Relaxed surfaces of SbTeAc2 (P4/mmm)

Miller indices refer to the conventional cell with roughly a = 4.8 Å, c = 6.8 Å. A slab's termination, or an adsorbate's site, needn't be the most stable one. Unless it was free, the lattice is the bulk crystal's, which may come from another functional.

A (001) slab (4 Ac, 2 Sb and 2 Te atoms), relaxed in RPBE with the first 4 atoms held:
8
Lattice="4.8081 0 0 0 4.8081 0 0 0 25.9868" pbc="T T F"
Sb 0 0 6.595
Ac 2.404 2.404 6.751
Ac 0 0 10.046
Te 2.404 2.404 10.046
Sb 0 0 13.373
Ac 2.404 2.404 13.488
Ac 0 0 16.576
Te 2.404 2.404 17.029

A (001) slab (4 Ac, 2 Sb and 2 Te atoms), relaxed in RPBE with the first 4 atoms held:
8
Lattice="4.8081 0 0 0 4.8081 0 0 0 25.9868" pbc="T T F"
Te 2.404 2.404 6.47
Ac 0 0 6.866
Sb 0 0 10.046
Ac 2.404 2.404 10.046
Ac 0 0 13.41
Te 2.404 2.404 13.432
Ac 2.404 2.404 16.722
Sb 0 0 16.868

A (001) slab with H added as an adsorbate (8 Ac, 1 H, 4 Sb and 4 Te atoms), relaxed in RPBE with the first 8 atoms held:
17
Lattice="4.8081 4.8081 0 -4.8081 4.8081 0 0 0 25.9868" pbc="T T F"
Sb 0 0 6.595
Sb 0 4.808 6.595
Ac -2.404 2.404 6.751
Ac 2.404 2.404 6.751
Ac 0 0 10.046
Te -2.404 2.404 10.046
Te 2.404 2.404 10.046
Ac 0 4.808 10.046
Sb 0 0.037 13.432
Sb 0 4.771 13.432
Ac -2.376 7.212 13.452
Ac 2.376 7.212 13.452
Ac 0 0.356 16.719
Ac 0 4.452 16.719
Te -2.043 7.212 16.843
Te 2.043 7.212 16.843
H 0 2.404 17.93

A (001) slab (8 Ac, 4 Sb and 4 Te atoms), relaxed in RPBE with the first 8 atoms held:
16
Lattice="4.8081 4.8081 0 -4.8081 4.8081 0 0 0 25.9868" pbc="T T F"
Sb 0 0 6.595
Sb 0 4.808 6.595
Ac -2.404 2.404 6.751
Ac 2.404 2.404 6.751
Ac 0 0 10.046
Te -2.404 2.404 10.046
Te 2.404 2.404 10.046
Ac 0 4.808 10.046
Sb 0 4.831 13.375
Sb 0 9.594 13.375
Ac -2.383 2.404 13.472
Ac 2.383 2.404 13.472
Ac 0 0.032 16.58
Ac 0 4.776 16.58
Te -2.376 7.212 17.014
Te 2.376 7.212 17.014

A (001) slab with CO added as an adsorbate (8 Ac, 1 C, 1 O, 4 Sb and 4 Te atoms), relaxed in RPBE with the first 8 atoms held:
18
Lattice="4.8081 4.8081 0 -4.8081 4.8081 0 0 0 25.9868" pbc="T T F"
Sb 0 0 6.595
Sb 0 4.808 6.595
Ac -2.404 2.404 6.751
Ac 2.404 2.404 6.751
Ac 0 0 10.046
Te -2.404 2.404 10.046
Te 2.404 2.404 10.046
Ac 0 4.808 10.046
Sb 0 0.031 13.446
Ac -2.369 7.201 13.448
Ac 2.369 7.201 13.448
Sb 0 4.766 13.45
Ac 0 0.288 16.81
Ac 0 4.549 16.787
Te -2.136 7.204 16.853
Te 2.136 7.204 16.853
C 0 2.25 18.608
O 0 3.252 19.274

A (001) slab with CO added as an adsorbate (8 Ac, 1 C, 1 O, 4 Sb and 4 Te atoms), relaxed in RPBE with the first 8 atoms held:
18
Lattice="4.8081 4.8081 0 -4.8081 4.8081 0 0 0 25.9868" pbc="T T F"
Sb 0 0 6.595
Sb 0 4.808 6.595
Ac -2.404 2.404 6.751
Ac 2.404 2.404 6.751
Ac 0 0 10.046
Te -2.404 2.404 10.046
Te 2.404 2.404 10.046
Ac 0 4.808 10.046
Sb 0 0.001 13.352
Sb 0 4.809 13.391
Ac -2.404 2.405 13.5
Ac 2.404 2.405 13.5
Ac 0 0.001 16.643
Ac 0 4.809 16.609
Te -2.404 2.405 17
Te 2.404 2.405 17
C 0 0.011 19.516
O 0 0.015 20.667

A (001) slab with CO added as an adsorbate (8 Ac, 1 C, 1 O, 4 Sb and 4 Te atoms), relaxed in RPBE with the first 8 atoms held:
18
Lattice="4.8081 4.8081 0 -4.8081 4.8081 0 0 0 25.9868" pbc="T T F"
Te -2.404 2.404 6.47
Te 2.404 2.404 6.47
Ac 0 0 6.866
Ac 0 4.808 6.866
Sb 0 0 10.046
Ac -2.404 2.404 10.046
Ac 2.404 2.404 10.046
Sb 0 4.808 10.046
Ac 0 0 13.425
Te -2.404 2.404 13.443
Te 2.404 2.404 13.4
Ac 0 4.808 13.425
Ac -2.404 2.404 16.742
Ac 2.404 2.404 16.747
Sb 0 0 16.876
Sb 0 4.808 16.876
C 2.404 2.404 19.662
O 2.404 2.404 20.807
